Relaxed surfaces of V4Fe5Zn (P4/mmm)

Miller indices refer to the conventional cell with roughly a = 2.9 Å, c = 14.2 Å. A slab's termination, or an adsorbate's site, needn't be the most stable one. Unless it was free, the lattice is the bulk crystal's, which may come from another functional.

A (001) slab (10 Fe, 8 V and 2 Zn atoms, net moment 0.9 μB), relaxed in RPBE with the first 14 atoms held:
20
Lattice="2.9044 0 0 0 2.9044 0 0 0 41.8711" pbc="T T F"
V 0 0 11.46
Fe 1.452 1.452 12.913
V 0 0 14.367
Fe 1.452 1.452 15.794
V 0 0 17.305
Fe 1.452 1.452 18.547
Zn 0 0 20.139
Fe 1.452 1.452 21.732
V 0 0 22.974
Fe 1.452 1.452 24.485
V 0 0 25.912
Fe 1.452 1.452 27.365
V 0 0 28.819
Fe 1.452 1.452 30.246
Fe 1.452 1.452 7.323
V 0 0 8.519
Fe 1.452 1.452 10.075
V 0 0 31.749
Fe 1.452 1.452 33.008
Zn 0 0 34.579

A (001) slab with H added as an adsorbate (40 Fe, 1 H, 32 V and 8 Zn atoms, net moment 3.9 μB), relaxed in RPBE with the first 68 atoms held:
81
Lattice="5.8088 0 0 0 5.8088 0 0 0 41.8711" pbc="T T F"
Zn 0 0 6.043
Zn 2.904 0 6.043
Zn 0 2.904 6.043
Zn 2.904 2.904 6.043
Fe 1.452 1.452 7.613
Fe 4.357 1.452 7.613
Fe 1.452 4.357 7.613
Fe 4.357 4.357 7.613
V 0 0 8.872
V 2.904 0 8.872
V 0 2.904 8.872
V 2.904 2.904 8.872
Fe 1.452 1.452 10.375
Fe 4.357 1.452 10.375
Fe 1.452 4.357 10.375
Fe 4.357 4.357 10.375
V 0 0 11.802
V 2.904 0 11.802
V 0 2.904 11.802
V 2.904 2.904 11.802
Fe 1.452 1.452 13.256
Fe 4.357 1.452 13.256
Fe 1.452 4.357 13.256
Fe 4.357 4.357 13.256
V 0 0 14.709
V 2.904 0 14.709
V 0 2.904 14.709
V 2.904 2.904 14.709
Fe 1.452 1.452 16.136
Fe 4.357 1.452 16.136
Fe 1.452 4.357 16.136
Fe 4.357 4.357 16.136
V 0 0 17.648
V 2.904 0 17.648
V 0 2.904 17.648
V 2.904 2.904 17.648
Fe 1.452 1.452 18.889
Fe 4.357 1.452 18.889
Fe 1.452 4.357 18.889
Fe 4.357 4.357 18.889
Zn 0 0 20.482
Zn 2.904 0 20.482
Zn 0 2.904 20.482
Zn 2.904 2.904 20.482
Fe 1.452 1.452 22.074
Fe 4.357 1.452 22.074
Fe 1.452 4.357 22.074
Fe 4.357 4.357 22.074
V 0 0 23.316
V 2.904 0 23.316
V 0 2.904 23.316
V 2.904 2.904 23.316
Fe 1.452 1.452 24.827
Fe 4.357 1.452 24.827
Fe 1.452 4.357 24.827
Fe 4.357 4.357 24.827
V 0 0 26.254
V 2.904 0 26.254
V 0 2.904 26.254
V 2.904 2.904 26.254
Fe 1.452 1.452 27.708
Fe 4.357 1.452 27.708
Fe 1.452 4.357 27.708
Fe 4.357 4.357 27.708
V 0 0 29.161
V 2.904 0 29.161
V 0 2.904 29.161
V 2.904 2.904 29.161
Fe 1.447 4.361 30.546
Fe 4.362 4.361 30.546
Fe 1.447 1.445 30.556
Fe 4.362 1.445 30.556
V 2.904 0.013 32.106
V 0 2.903 32.095
V 2.904 2.924 32.083
V 0 5.796 32.138
Fe 1.457 1.418 33.332
Fe 4.352 1.418 33.332
Fe 1.483 4.289 33.302
Fe 4.326 4.289 33.302
H 0 0.512 33.955

A (001) slab with H added as an adsorbate (40 Fe, 1 H, 32 V and 8 Zn atoms, net moment 4 μB), relaxed in RPBE with the first 68 atoms held:
81
Lattice="5.8088 0 0 0 5.8088 0 0 0 41.8711" pbc="T T F"
Zn 0 0 6.043
Zn 2.904 0 6.043
Zn 0 2.904 6.043
Zn 2.904 2.904 6.043
Fe 1.452 1.452 7.613
Fe 4.357 1.452 7.613
Fe 1.452 4.357 7.613
Fe 4.357 4.357 7.613
V 0 0 8.872
V 2.904 0 8.872
V 0 2.904 8.872
V 2.904 2.904 8.872
Fe 1.452 1.452 10.375
Fe 4.357 1.452 10.375
Fe 1.452 4.357 10.375
Fe 4.357 4.357 10.375
V 0 0 11.802
V 2.904 0 11.802
V 0 2.904 11.802
V 2.904 2.904 11.802
Fe 1.452 1.452 13.256
Fe 4.357 1.452 13.256
Fe 1.452 4.357 13.256
Fe 4.357 4.357 13.256
V 0 0 14.709
V 2.904 0 14.709
V 0 2.904 14.709
V 2.904 2.904 14.709
Fe 1.452 1.452 16.136
Fe 4.357 1.452 16.136
Fe 1.452 4.357 16.136
Fe 4.357 4.357 16.136
V 0 0 17.648
V 2.904 0 17.648
V 0 2.904 17.648
V 2.904 2.904 17.648
Fe 1.452 1.452 18.889
Fe 4.357 1.452 18.889
Fe 1.452 4.357 18.889
Fe 4.357 4.357 18.889
Zn 0 0 20.482
Zn 2.904 0 20.482
Zn 0 2.904 20.482
Zn 2.904 2.904 20.482
Fe 1.452 1.452 22.074
Fe 4.357 1.452 22.074
Fe 1.452 4.357 22.074
Fe 4.357 4.357 22.074
V 0 0 23.316
V 2.904 0 23.316
V 0 2.904 23.316
V 2.904 2.904 23.316
Fe 1.452 1.452 24.827
Fe 4.357 1.452 24.827
Fe 1.452 4.357 24.827
Fe 4.357 4.357 24.827
V 0 0 26.254
V 2.904 0 26.254
V 0 2.904 26.254
V 2.904 2.904 26.254
Fe 1.452 1.452 27.708
Fe 4.357 1.452 27.708
Fe 1.452 4.357 27.708
Fe 4.357 4.357 27.708
V 0 0 29.161
V 2.904 0 29.161
V 0 2.904 29.161
V 2.904 2.904 29.161
Fe 1.451 1.451 30.551
Fe 4.358 1.451 30.551
Fe 1.451 4.358 30.551
Fe 4.358 4.358 30.551
V 0 0 32.1
V 2.904 0 32.101
V 0 2.904 32.101
V 2.904 2.904 32.116
Fe 1.45 1.45 33.322
Fe 4.359 1.45 33.322
Fe 1.45 4.359 33.322
Fe 4.359 4.359 33.322
H 0 0 33.932

A (001) slab with H added as an adsorbate (40 Fe, 1 H, 32 V and 8 Zn atoms, net moment 3.4 μB), relaxed in RPBE with the first 68 atoms held:
81
Lattice="5.8088 0 0 0 5.8088 0 0 0 41.8711" pbc="T T F"
Zn 0 0 6.043
Zn 2.904 0 6.043
Zn 0 2.904 6.043
Zn 2.904 2.904 6.043
Fe 1.452 1.452 7.613
Fe 4.357 1.452 7.613
Fe 1.452 4.357 7.613
Fe 4.357 4.357 7.613
V 0 0 8.872
V 2.904 0 8.872
V 0 2.904 8.872
V 2.904 2.904 8.872
Fe 1.452 1.452 10.375
Fe 4.357 1.452 10.375
Fe 1.452 4.357 10.375
Fe 4.357 4.357 10.375
V 0 0 11.802
V 2.904 0 11.802
V 0 2.904 11.802
V 2.904 2.904 11.802
Fe 1.452 1.452 13.256
Fe 4.357 1.452 13.256
Fe 1.452 4.357 13.256
Fe 4.357 4.357 13.256
V 0 0 14.709
V 2.904 0 14.709
V 0 2.904 14.709
V 2.904 2.904 14.709
Fe 1.452 1.452 16.136
Fe 4.357 1.452 16.136
Fe 1.452 4.357 16.136
Fe 4.357 4.357 16.136
V 0 0 17.648
V 2.904 0 17.648
V 0 2.904 17.648
V 2.904 2.904 17.648
Fe 1.452 1.452 18.889
Fe 4.357 1.452 18.889
Fe 1.452 4.357 18.889
Fe 4.357 4.357 18.889
Zn 0 0 20.482
Zn 2.904 0 20.482
Zn 0 2.904 20.482
Zn 2.904 2.904 20.482
Fe 1.452 1.452 22.074
Fe 4.357 1.452 22.074
Fe 1.452 4.357 22.074
Fe 4.357 4.357 22.074
V 0 0 23.316
V 2.904 0 23.316
V 0 2.904 23.316
V 2.904 2.904 23.316
Fe 1.452 1.452 24.827
Fe 4.357 1.452 24.827
Fe 1.452 4.357 24.827
Fe 4.357 4.357 24.827
V 0 0 26.254
V 2.904 0 26.254
V 0 2.904 26.254
V 2.904 2.904 26.254
Fe 1.452 1.452 27.708
Fe 4.357 1.452 27.708
Fe 1.452 4.357 27.708
Fe 4.357 4.357 27.708
V 0 0 29.161
V 2.904 0 29.161
V 0 2.904 29.161
V 2.904 2.904 29.161
Fe 4.357 1.448 30.544
Fe 4.357 4.36 30.544
Fe 1.452 1.454 30.563
Fe 1.452 4.355 30.563
V 2.91 0 32.103
V 5.803 0 32.103
V 2.913 2.904 32.099
V 5.8 2.904 32.099
Fe 1.452 1.412 33.339
Fe 4.357 1.478 33.288
Fe 4.357 4.331 33.288
Fe 1.452 4.397 33.339
H 1.452 0 34.314

A (001) slab with H added as an adsorbate (50 Fe, 1 H, 40 V and 10 Zn atoms, net moment 5 μB), relaxed in RPBE with the first 50 atoms held:
101
Lattice="2.9044 5.8088 0 -5.8088 2.9044 0 0 0 41.8711" pbc="T T F"
Zn 0 0 6.043
Zn -2.904 2.904 6.043
Zn 0 2.904 6.043
Zn -2.904 5.809 6.043
Zn 0 5.809 6.043
Fe -1.452 1.452 7.613
Fe -4.357 4.357 7.613
Fe -1.452 4.357 7.613
Fe 1.452 4.357 7.613
Fe -1.452 7.261 7.613
V 0 0 8.872
V -2.904 2.904 8.872
V 0 2.904 8.872
V -2.904 5.809 8.872
V 0 5.809 8.872
Fe -1.452 1.452 10.375
Fe -4.357 4.357 10.375
Fe -1.452 4.357 10.375
Fe 1.452 4.357 10.375
Fe -1.452 7.261 10.375
V 0 0 11.802
V -2.904 2.904 11.802
V 0 2.904 11.802
V -2.904 5.809 11.802
V 0 5.809 11.802
Fe -1.452 1.452 13.256
Fe -4.357 4.357 13.256
Fe -1.452 4.357 13.256
Fe 1.452 4.357 13.256
Fe -1.452 7.261 13.256
V 0 0 14.709
V -2.904 2.904 14.709
V 0 2.904 14.709
V -2.904 5.809 14.709
V 0 5.809 14.709
Fe -1.452 1.452 16.136
Fe -4.357 4.357 16.136
Fe -1.452 4.357 16.136
Fe 1.452 4.357 16.136
Fe -1.452 7.261 16.136
V 0 0 17.648
V -2.904 2.904 17.648
V 0 2.904 17.648
V -2.904 5.809 17.648
V 0 5.809 17.648
Fe -1.452 1.452 18.889
Fe -4.357 4.357 18.889
Fe -1.452 4.357 18.889
Fe 1.452 4.357 18.889
Fe -1.452 7.261 18.889
Zn -0.001 0 20.481
Zn -2.906 2.905 20.481
Zn -0.001 2.905 20.481
Zn -2.906 5.809 20.481
Zn -0.001 5.809 20.481
Fe -1.455 1.453 22.076
Fe -4.359 4.357 22.075
Fe -1.455 4.357 22.076
Fe 1.45 4.357 22.076
Fe -1.455 7.262 22.075
V -2.908 2.905 23.313
V -0.003 2.905 23.312
V -2.908 5.81 23.313
V -0.004 5.81 23.313
V 2.901 5.81 23.312
Fe -1.456 1.453 24.825
Fe -4.361 4.358 24.824
Fe -1.456 4.357 24.826
Fe 1.448 4.358 24.826
Fe -1.457 7.262 24.825
V -2.911 2.906 26.24
V -0.005 2.906 26.239
V -2.91 5.81 26.24
V -0.006 5.811 26.24
V 2.899 5.81 26.24
Fe -1.458 1.454 27.683
Fe -4.365 4.358 27.685
Fe -1.459 4.358 27.682
Fe 1.445 4.359 27.684
Fe -1.461 7.263 27.686
V -2.912 2.907 29.138
V -0.008 2.905 29.138
V -2.914 5.81 29.137
V -0.007 5.813 29.135
V 2.897 5.811 29.146
Fe -1.462 1.452 30.523
Fe -4.371 4.356 30.533
Fe -1.459 4.359 30.52
Fe 1.447 4.357 30.523
Fe -1.464 7.27 30.532
V -2.902 2.908 32.076
V -0.005 2.909 32.078
V -2.902 5.813 32.072
V -0.007 5.804 32.065
V 2.878 5.814 32.106
Fe -1.522 1.475 33.28
Fe -4.394 4.336 33.305
Fe 1.4 4.307 33.273
Fe -1.466 4.399 33.294
Fe -1.496 7.27 33.297
H -5.34 2.901 33.934

A (001) slab with H added as an adsorbate (50 Fe, 1 H, 40 V and 10 Zn atoms, net moment 5 μB), relaxed in RPBE with the first 50 atoms held:
101
Lattice="2.9044 5.8088 0 -5.8088 2.9044 0 0 0 41.8711" pbc="T T F"
Zn 0 0 6.043
Zn -2.904 2.904 6.043
Zn 0 2.904 6.043
Zn -2.904 5.809 6.043
Zn 0 5.809 6.043
Fe -1.452 1.452 7.613
Fe -4.357 4.357 7.613
Fe -1.452 4.357 7.613
Fe 1.452 4.357 7.613
Fe -1.452 7.261 7.613
V 0 0 8.872
V -2.904 2.904 8.872
V 0 2.904 8.872
V -2.904 5.809 8.872
V 0 5.809 8.872
Fe -1.452 1.452 10.375
Fe -4.357 4.357 10.375
Fe -1.452 4.357 10.375
Fe 1.452 4.357 10.375
Fe -1.452 7.261 10.375
V 0 0 11.802
V -2.904 2.904 11.802
V 0 2.904 11.802
V -2.904 5.809 11.802
V 0 5.809 11.802
Fe -1.452 1.452 13.256
Fe -4.357 4.357 13.256
Fe -1.452 4.357 13.256
Fe 1.452 4.357 13.256
Fe -1.452 7.261 13.256
V 0 0 14.709
V -2.904 2.904 14.709
V 0 2.904 14.709
V -2.904 5.809 14.709
V 0 5.809 14.709
Fe -1.452 1.452 16.136
Fe -4.357 4.357 16.136
Fe -1.452 4.357 16.136
Fe 1.452 4.357 16.136
Fe -1.452 7.261 16.136
V 0 0 17.648
V -2.904 2.904 17.648
V 0 2.904 17.648
V -2.904 5.809 17.648
V 0 5.809 17.648
Fe -1.452 1.452 18.889
Fe -4.357 4.357 18.889
Fe -1.452 4.357 18.889
Fe 1.452 4.357 18.889
Fe -1.452 7.261 18.889
Zn 0 0 20.485
Zn -2.904 2.904 20.485
Zn 0 2.904 20.485
Zn -2.904 5.809 20.485
Zn 0 5.809 20.485
Fe -1.452 1.452 22.082
Fe -4.357 4.357 22.082
Fe -1.452 4.357 22.082
Fe 1.452 4.357 22.082
Fe -1.452 7.261 22.082
V 0 0 23.32
V -2.904 2.904 23.319
V 0 2.904 23.319
V -2.904 5.809 23.319
V 0 5.809 23.319
Fe -1.453 1.452 24.834
Fe -4.356 4.357 24.834
Fe -1.452 4.357 24.834
Fe 1.452 4.356 24.834
Fe -1.452 7.261 24.834
V 0 0 26.25
V -2.905 2.905 26.251
V 0 2.904 26.251
V -2.904 5.809 26.251
V 0.001 5.808 26.251
Fe -1.453 1.453 27.697
Fe -4.356 4.358 27.697
Fe -1.452 4.357 27.697
Fe 1.451 4.355 27.697
Fe -1.451 7.26 27.697
V 0 0 29.148
V -2.905 2.905 29.155
V 0 2.903 29.155
V -2.904 5.81 29.155
V 0.001 5.809 29.155
Fe -1.454 1.451 30.541
Fe -4.358 4.358 30.541
Fe -1.452 4.357 30.542
Fe 1.454 4.355 30.541
Fe -1.451 7.263 30.541
V 0 0 32.08
V -2.892 2.902 32.101
V 0.002 2.917 32.101
V -2.906 5.796 32.101
V -0.012 5.811 32.101
Fe -1.449 1.439 33.305
Fe -4.369 4.353 33.305
Fe -1.452 4.357 33.318
Fe 1.465 4.36 33.305
Fe -1.456 7.274 33.305
H 0 0 33.915

A (001) slab with H added as an adsorbate (50 Fe, 1 H, 40 V and 10 Zn atoms, net moment 4.7 μB), relaxed in RPBE with the first 50 atoms held:
101
Lattice="2.9044 5.8088 0 -5.8088 2.9044 0 0 0 41.8711" pbc="T T F"
Zn 0 0 6.043
Zn -2.904 2.904 6.043
Zn 0 2.904 6.043
Zn -2.904 5.809 6.043
Zn 0 5.809 6.043
Fe -1.452 1.452 7.613
Fe -4.357 4.357 7.613
Fe -1.452 4.357 7.613
Fe 1.452 4.357 7.613
Fe -1.452 7.261 7.613
V 0 0 8.872
V -2.904 2.904 8.872
V 0 2.904 8.872
V -2.904 5.809 8.872
V 0 5.809 8.872
Fe -1.452 1.452 10.375
Fe -4.357 4.357 10.375
Fe -1.452 4.357 10.375
Fe 1.452 4.357 10.375
Fe -1.452 7.261 10.375
V 0 0 11.802
V -2.904 2.904 11.802
V 0 2.904 11.802
V -2.904 5.809 11.802
V 0 5.809 11.802
Fe -1.452 1.452 13.256
Fe -4.357 4.357 13.256
Fe -1.452 4.357 13.256
Fe 1.452 4.357 13.256
Fe -1.452 7.261 13.256
V 0 0 14.709
V -2.904 2.904 14.709
V 0 2.904 14.709
V -2.904 5.809 14.709
V 0 5.809 14.709
Fe -1.452 1.452 16.136
Fe -4.357 4.357 16.136
Fe -1.452 4.357 16.136
Fe 1.452 4.357 16.136
Fe -1.452 7.261 16.136
V 0 0 17.648
V -2.904 2.904 17.648
V 0 2.904 17.648
V -2.904 5.809 17.648
V 0 5.809 17.648
Fe -1.452 1.452 18.889
Fe -4.357 4.357 18.889
Fe -1.452 4.357 18.889
Fe 1.452 4.357 18.889
Fe -1.452 7.261 18.889
Zn 0 0 20.481
Zn -2.904 2.904 20.481
Zn 0 2.905 20.481
Zn -2.904 5.809 20.481
Zn 0 5.809 20.481
Fe -1.452 1.452 22.074
Fe -4.357 4.357 22.074
Fe -1.452 4.357 22.076
Fe 1.452 4.357 22.076
Fe -1.452 7.261 22.076
V 0 0 23.312
V -2.904 2.904 23.313
V 0 2.904 23.312
V -2.904 5.809 23.312
V 0 5.809 23.312
Fe -1.453 1.452 24.822
Fe -4.356 4.357 24.822
Fe -1.451 4.357 24.825
Fe 1.452 4.357 24.825
Fe -1.453 7.261 24.825
V 0.001 0.002 26.239
V -2.904 2.904 26.239
V -0.001 2.903 26.239
V -2.905 5.808 26.238
V 0.001 5.809 26.238
Fe -1.452 1.452 27.685
Fe -4.357 4.357 27.685
Fe -1.45 4.356 27.681
Fe 1.452 4.357 27.68
Fe -1.455 7.261 27.681
V 0 0.001 29.139
V -2.904 2.904 29.136
V 0 2.904 29.139
V -2.906 5.81 29.133
V 0.002 5.808 29.133
Fe -1.453 1.453 30.538
Fe -4.356 4.356 30.538
Fe -1.458 4.358 30.518
Fe 1.452 4.357 30.514
Fe -1.446 7.26 30.518
V -2.904 2.904 32.074
V -0.002 2.92 32.074
V -2.905 5.812 32.063
V 0.001 5.805 32.063
V -2.902 8.697 32.074
Fe -1.383 1.454 33.32
Fe -4.426 4.355 33.32
Fe -1.517 4.388 33.276
Fe 1.452 4.357 33.265
Fe -1.388 7.23 33.276
H 0 1.452 34.327

A (001) slab with S added as an adsorbate (50 Fe, 1 S, 40 V and 10 Zn atoms, net moment 4.2 μB), relaxed in RPBE with the first 50 atoms held:
101
Lattice="2.9044 5.8088 0 -5.8088 2.9044 0 0 0 41.8711" pbc="T T F"
Zn 0 0 6.043
Zn -2.904 2.904 6.043
Zn 0 2.904 6.043
Zn -2.904 5.809 6.043
Zn 0 5.809 6.043
Fe -1.452 1.452 7.613
Fe -4.357 4.357 7.613
Fe -1.452 4.357 7.613
Fe 1.452 4.357 7.613
Fe -1.452 7.261 7.613
V 0 0 8.872
V -2.904 2.904 8.872
V 0 2.904 8.872
V -2.904 5.809 8.872
V 0 5.809 8.872
Fe -1.452 1.452 10.375
Fe -4.357 4.357 10.375
Fe -1.452 4.357 10.375
Fe 1.452 4.357 10.375
Fe -1.452 7.261 10.375
V 0 0 11.802
V -2.904 2.904 11.802
V 0 2.904 11.802
V -2.904 5.809 11.802
V 0 5.809 11.802
Fe -1.452 1.452 13.256
Fe -4.357 4.357 13.256
Fe -1.452 4.357 13.256
Fe 1.452 4.357 13.256
Fe -1.452 7.261 13.256
V 0 0 14.709
V -2.904 2.904 14.709
V 0 2.904 14.709
V -2.904 5.809 14.709
V 0 5.809 14.709
Fe -1.452 1.452 16.136
Fe -4.357 4.357 16.136
Fe -1.452 4.357 16.136
Fe 1.452 4.357 16.136
Fe -1.452 7.261 16.136
V 0 0 17.648
V -2.904 2.904 17.648
V 0 2.904 17.648
V -2.904 5.809 17.648
V 0 5.809 17.648
Fe -1.452 1.452 18.889
Fe -4.357 4.357 18.889
Fe -1.452 4.357 18.889
Fe 1.452 4.357 18.889
Fe -1.452 7.261 18.889
Zn 0 0 20.483
Zn -2.904 2.904 20.483
Zn 0 2.904 20.483
Zn -2.904 5.809 20.483
Zn 0 5.809 20.483
Fe -1.452 1.452 22.081
Fe -4.356 4.357 22.079
Fe -1.452 4.357 22.079
Fe 1.452 4.356 22.079
Fe -1.453 7.261 22.079
V 0 0 23.316
V -2.905 2.904 23.316
V 0 2.905 23.316
V -2.904 5.809 23.319
V 0 5.809 23.316
Fe -1.452 1.452 24.833
Fe -4.358 4.355 24.83
Fe -1.451 4.355 24.83
Fe 1.451 4.358 24.83
Fe -1.451 7.262 24.83
V -2.903 2.907 26.248
V 0.002 2.903 26.248
V -2.904 5.809 26.25
V -0.002 5.81 26.248
V 2.903 5.806 26.248
Fe -1.452 1.452 27.692
Fe -4.359 4.355 27.696
Fe -1.45 4.354 27.696
Fe 1.45 4.359 27.696
Fe -1.45 7.263 27.696
V -2.904 5.809 29.134
V -2.903 2.908 29.151
V 0.004 2.903 29.151
V -0.004 5.81 29.151
V 2.903 5.805 29.151
Fe -1.452 1.452 30.536
Fe -4.357 4.348 30.561
Fe -1.444 4.356 30.561
Fe 1.444 4.357 30.561
Fe -1.452 7.269 30.561
V -2.904 5.809 32.016
V -0.013 0.008 32.087
V -2.891 2.896 32.087
V -0.008 2.891 32.087
V 0.008 5.822 32.087
Fe -1.452 1.452 33.286
Fe 1.481 4.293 33.332
Fe -4.293 4.386 33.332
Fe -1.481 4.42 33.332
Fe -1.516 7.232 33.332
S -2.904 5.809 34.569

A (001) slab (10 Fe, 8 V and 2 Zn atoms, net moment 0.8 μB), relaxed in r2SCAN with the first 10 atoms held:
20
Lattice="2.952 0 0 0 2.952 0 0 0 41.8943" pbc="T T F"
Zn 0 0 6.039
Fe 1.476 1.476 7.458
V 0 0 8.817
Fe 1.476 1.476 10.322
V 0 0 11.758
Fe 1.476 1.476 13.233
V 0 0 14.708
Fe 1.476 1.476 16.144
V 0 0 17.655
Fe 1.476 1.476 18.958
Zn 0 0 20.436
Fe 1.476 1.476 21.912
V 0 0 23.218
Fe 1.476 1.476 24.732
V 0 0 26.17
Fe 1.476 1.476 27.643
V 0 0 29.12
Fe 1.476 1.476 30.522
V 0 0 32.08
Fe 1.476 1.476 33.39

A (001) slab with F added as an adsorbate (1 F, 50 Fe, 40 V and 10 Zn atoms, net moment 3.6 μB), relaxed in r2SCAN with the first 50 atoms held:
101
Lattice="2.952 5.904 0 -5.904 2.952 0 0 0 41.8943" pbc="T T F"
Zn 0 0 6.039
Zn -2.952 2.952 6.039
Zn 0 2.952 6.039
Zn -2.952 5.904 6.039
Zn 0 5.904 6.039
Fe -1.476 1.476 7.458
Fe -4.428 4.428 7.458
Fe -1.476 4.428 7.458
Fe 1.476 4.428 7.458
Fe -1.476 7.38 7.458
V 0 0 8.817
V -2.952 2.952 8.817
V 0 2.952 8.817
V -2.952 5.904 8.817
V 0 5.904 8.817
Fe -1.476 1.476 10.322
Fe -4.428 4.428 10.322
Fe -1.476 4.428 10.322
Fe 1.476 4.428 10.322
Fe -1.476 7.38 10.322
V 0 0 11.758
V -2.952 2.952 11.758
V 0 2.952 11.758
V -2.952 5.904 11.758
V 0 5.904 11.758
Fe -1.476 1.476 13.233
Fe -4.428 4.428 13.233
Fe -1.476 4.428 13.233
Fe 1.476 4.428 13.233
Fe -1.476 7.38 13.233
V 0 0 14.708
V -2.952 2.952 14.708
V 0 2.952 14.708
V -2.952 5.904 14.708
V 0 5.904 14.708
Fe -1.476 1.476 16.144
Fe -4.428 4.428 16.144
Fe -1.476 4.428 16.144
Fe 1.476 4.428 16.144
Fe -1.476 7.38 16.144
V 0 0 17.655
V -2.952 2.952 17.655
V 0 2.952 17.655
V -2.952 5.904 17.655
V 0 5.904 17.655
Fe -1.476 1.476 18.958
Fe -4.428 4.428 18.958
Fe -1.476 4.428 18.958
Fe 1.476 4.428 18.958
Fe -1.476 7.38 18.958
Zn 0 0 20.436
Zn -2.952 2.952 20.436
Zn 0 2.952 20.436
Zn -2.952 5.904 20.436
Zn 0 5.904 20.436
Fe -1.476 1.476 21.912
Fe -4.428 4.428 21.912
Fe -1.476 4.428 21.911
Fe 1.476 4.428 21.911
Fe -1.476 7.38 21.911
V 0 0 23.221
V -2.952 2.952 23.22
V 0 2.952 23.221
V -2.952 5.904 23.22
V 0 5.904 23.22
Fe -1.476 1.476 24.739
Fe -4.428 4.428 24.739
Fe -1.477 4.428 24.739
Fe 1.476 4.428 24.739
Fe -1.475 7.38 24.739
V -5.902 2.953 26.171
V -2.952 2.952 26.17
V -0.002 2.951 26.171
V -2.952 5.904 26.174
V 0 5.904 26.174
Fe -1.481 1.476 27.658
Fe -4.423 4.428 27.658
Fe -1.47 4.427 27.661
Fe 1.476 4.428 27.659
Fe -1.482 7.38 27.661
V -2.952 2.952 29.119
V -0.001 2.955 29.116
V -2.954 5.904 29.126
V 0.002 5.904 29.126
V -2.951 8.853 29.116
Fe 1.476 4.428 30.531
Fe -1.48 1.467 30.586
Fe -4.424 4.437 30.586
Fe -1.461 4.439 30.572
Fe -1.491 7.369 30.572
V -2.952 2.952 32.043
V -0.004 2.99 32.048
V -2.948 8.818 32.048
V -2.968 5.896 32.096
V 0.016 5.912 32.096
Fe 1.476 4.428 33.405
Fe -1.693 4.348 33.483
Fe -1.259 7.46 33.483
Fe -1.388 1.675 33.663
Fe -4.516 4.229 33.663
F 0 1.476 35.04

A (001) slab with F added as an adsorbate (1 F, 50 Fe, 40 V and 10 Zn atoms, net moment 2.9 μB), relaxed in r2SCAN with the first 50 atoms held:
101
Lattice="2.952 5.904 0 -5.904 2.952 0 0 0 41.8943" pbc="T T F"
Zn 0 0 6.039
Zn -2.952 2.952 6.039
Zn 0 2.952 6.039
Zn -2.952 5.904 6.039
Zn 0 5.904 6.039
Fe -1.476 1.476 7.458
Fe -4.428 4.428 7.458
Fe -1.476 4.428 7.458
Fe 1.476 4.428 7.458
Fe -1.476 7.38 7.458
V 0 0 8.817
V -2.952 2.952 8.817
V 0 2.952 8.817
V -2.952 5.904 8.817
V 0 5.904 8.817
Fe -1.476 1.476 10.322
Fe -4.428 4.428 10.322
Fe -1.476 4.428 10.322
Fe 1.476 4.428 10.322
Fe -1.476 7.38 10.322
V 0 0 11.758
V -2.952 2.952 11.758
V 0 2.952 11.758
V -2.952 5.904 11.758
V 0 5.904 11.758
Fe -1.476 1.476 13.233
Fe -4.428 4.428 13.233
Fe -1.476 4.428 13.233
Fe 1.476 4.428 13.233
Fe -1.476 7.38 13.233
V 0 0 14.708
V -2.952 2.952 14.708
V 0 2.952 14.708
V -2.952 5.904 14.708
V 0 5.904 14.708
Fe -1.476 1.476 16.144
Fe -4.428 4.428 16.144
Fe -1.476 4.428 16.144
Fe 1.476 4.428 16.144
Fe -1.476 7.38 16.144
V 0 0 17.655
V -2.952 2.952 17.655
V 0 2.952 17.655
V -2.952 5.904 17.655
V 0 5.904 17.655
Fe -1.476 1.476 18.958
Fe -4.428 4.428 18.958
Fe -1.476 4.428 18.958
Fe 1.476 4.428 18.958
Fe -1.476 7.38 18.958
Zn 0.001 0.001 20.436
Zn -2.953 2.953 20.436
Zn 0.001 2.951 20.436
Zn -2.953 5.903 20.436
Zn 0 5.904 20.435
Fe -1.477 1.476 21.91
Fe -4.428 4.428 21.915
Fe -1.475 4.428 21.91
Fe 1.476 4.429 21.91
Fe -1.476 7.379 21.91
V 0 0 23.219
V -2.951 2.952 23.219
V 0 2.952 23.219
V -2.952 5.904 23.219
V 0 5.904 23.215
Fe -1.476 1.475 24.734
Fe -4.428 4.428 24.735
Fe -1.476 4.429 24.734
Fe 1.475 4.428 24.734
Fe -1.475 7.38 24.734
V -2.95 2.952 26.167
V -0.002 2.952 26.167
V -2.952 5.906 26.167
V 0 5.904 26.165
V 2.952 5.902 26.167
Fe -1.475 1.476 27.65
Fe -4.428 4.428 27.63
Fe -1.477 4.428 27.65
Fe 1.476 4.427 27.65
Fe -1.476 7.381 27.65
V -5.902 2.953 29.111
V -2.953 2.954 29.111
V 0.001 2.95 29.111
V -2.954 5.903 29.111
V 0 5.904 29.115
Fe -1.464 1.481 30.547
Fe -1.488 4.423 30.547
Fe 1.481 4.416 30.547
Fe -1.481 7.391 30.547
Fe -4.428 4.428 30.563
V 0 5.904 32.034
V 0.008 0.017 32.068
V 0.017 2.944 32.068
V -2.969 2.96 32.068
V -2.96 5.887 32.068
Fe -1.679 1.475 33.457
Fe -4.428 4.428 33.526
Fe -1.273 4.429 33.457
Fe 1.475 4.631 33.457
Fe -1.475 7.177 33.457
F -4.428 4.428 35.289
